Relaxed surfaces of YIrO4 (P21/c)

Miller indices refer to the conventional cell with roughly a = 7.6 Å, b = 5.4 Å, c = 7.4 Å, beta = 99.1°. A slab's termination, or an adsorbate's site, needn't be the most stable one. Unless it was free, the lattice is the bulk crystal's, which may come from another functional.

A (112) slab (16 Ir, 64 O and 16 Y atoms), relaxed in r2SCAN:
96
Lattice="9.2228 0 0 3.9823 11.8387 0 0 0 26.0044" pbc="T T F"
O 8.409 1.012 7.758
O 5.705 10.226 7.797
O 8.876 6.866 7.923
Y 12.564 10.551 8.05
O 10.491 9.525 8.18
O 3.205 3.448 8.271
O 7.206 3.337 8.759
O 4.11 8.739 8.945
O 4.976 1.39 9.044
Ir 8.776 2.307 8.98
Ir 9.687 8.032 9.121
Ir 6.069 9.039 9.116
O 8.047 9.206 9.116
O 1.313 1.766 9.166
Ir 3.138 1.788 9.171
Y 7.613 5.505 9.15
O 11.261 7.061 9.31
Y 2.958 5.06 9.808
O 6.302 7.234 9.839
O 9.483 4.234 9.878
Y 9.245 11.017 9.911
O 12.226 11.11 10.031
O 3.124 0.001 10.117
O 5.174 4.907 10.098
Y 5.91 2.799 10.633
O 8.894 6.788 10.61
O 3.471 2.837 10.719
O 10.21 9.118 10.701
O 8.207 2.101 10.831
Y 3.163 8.856 10.931
O 5.594 9.66 10.864
O 6.258 0.478 11.422
O 7.288 4.847 11.397
O 3.947 6.887 11.438
Ir 5.754 6.212 11.499
Ir 8.252 0.362 11.688
Ir 9.212 5.002 11.686
O 0.95 0.572 11.837
O 2.013 4.922 11.819
Ir 6.449 11.105 11.8
O 8.199 10.316 11.861
O 6.61 7.588 12.541
Y 8.965 8.311 12.455
O 12.393 10.441 12.531
Y 2.221 2.622 12.596
O 5.271 2.711 12.783
O 9.35 3.463 12.852
O 3.237 0.685 12.98
O 11.158 8.133 13.018
O 5.046 5.355 13.146
O 9.124 6.106 13.213
Y 2.952 6.195 13.401
Y 5.429 0.506 13.541
O 7.785 1.231 13.456
O 5.984 10.215 13.466
O 10.179 10.341 14.137
O 3.16 3.896 14.178
O 4.223 8.246 14.162
Ir 11.928 9.551 14.197
Ir 5.183 3.815 14.311
Ir 6.143 8.455 14.309
Ir 8.641 2.606 14.497
O 1.226 1.932 14.561
O 7.107 3.97 14.599
O 8.137 8.339 14.574
O 12.782 10.998 15.133
Y 5.992 11.801 15.066
O 6.188 6.716 15.166
O 10.924 5.98 15.277
O 8.167 11.538 15.296
O 5.501 2.028 15.387
Y 8.484 6.019 15.363
O 9.221 3.911 15.897
O 11.271 8.816 15.88
O 6.153 9.546 15.966
O 4.912 4.583 16.12
Y 9.132 9.639 16.086
O 8.093 1.585 16.16
Y 2.214 3.757 16.188
O 3.134 1.755 16.687
Y 6.781 3.313 16.847
O 3.859 7.05 16.832
Ir 11.256 7.029 16.827
Ir 4.708 0.786 16.876
O 10.331 11.45 16.882
Ir 12.308 11.616 16.881
Ir 5.618 6.51 17.018
O 9.418 7.427 16.951
O 1.062 0.078 17.052
O 7.189 5.481 17.237
O 1.965 5.368 17.726
O 7.887 11.131 17.817
Y 5.814 10.105 17.947
O 5.518 1.951 18.074
O 5.986 7.806 18.238
O 12.673 10.431 18.2

A (011) slab (12 Ir, 48 O and 12 Y atoms), relaxed in r2SCAN:
72
Lattice="7.5238 0 0 1.1394 8.9979 0 0 0 29.3273" pbc="T T F"
O 5.742 8.187 7.221
O 3.204 7.837 8.26
Ir 4.945 8.419 8.734
O 0.271 1.41 8.818
Y 1.243 8.244 8.957
O 3.315 1.133 9.37
O 6.756 8.969 9.537
O 6.121 4.495 9.6
O 1.931 3.5 9.745
Y 5.685 2.139 9.871
O 5.101 7.179 10.115
Ir 1.568 1.773 10.244
Ir 4.66 5.291 10.652
O 2.422 8.868 10.705
Y 7.97 4.768 10.909
O 8.225 6.986 10.884
O 7.458 2.476 11.142
O 4.355 3.491 11.197
O 3.025 5.963 11.25
Y 6.451 8.04 11.819
O 5.055 1.196 11.882
O 5.976 5.683 11.988
O 2.351 1.937 12.123
Ir 2.303 7.518 12.116
Ir 4.032 2.506 12.835
O 3.997 8.048 12.923
O 0.718 4.292 12.993
O 8.599 8.801 13.003
Y 7.687 2.002 13.328
O 5.742 3.005 13.802
O 3.465 4.177 13.798
O 2.013 6.545 13.849
O 6.283 7.622 14.018
Y 5.686 5.244 14.212
O 3.786 1.303 14.352
Ir 1.782 4.736 14.538
Ir 4.593 8.404 14.783
O 1.45 2.839 14.968
Y 8.213 7.896 15.108
O 7.616 5.518 15.303
O 7.017 1.138 15.519
O 4.363 6.595 15.471
O 2.91 8.964 15.522
Y 5.072 2.14 15.993
O 5.301 4.339 16.318
O 5.657 8.849 16.327
O 2.378 5.092 16.398
Ir 1.204 1.636 16.486
O 2.884 2.205 17.197
Ir 4.072 5.622 17.205
O 7.922 7.457 17.332
O 7.705 2.947 17.439
Y 7.447 5.1 17.502
O 0.881 0.651 18.124
O 3.35 7.177 18.071
O 5.302 1.667 18.178
O 5.673 6.155 18.437
Y 5.929 8.372 18.412
O 3.953 4.273 18.616
Ir 1.714 7.849 18.669
Ir 3.668 2.369 19.076
O 1.274 5.961 19.206
Y 7.075 2.003 19.449
O 3.304 0.643 19.576
O 7.778 8.645 19.72
O 7.143 4.171 19.783
O 1.921 3.009 19.95
Y 5.132 4.897 20.363
O 4.965 2.733 20.503
Ir 1.43 4.721 20.586
O 3.171 5.304 21.061
O 0.632 4.953 22.1
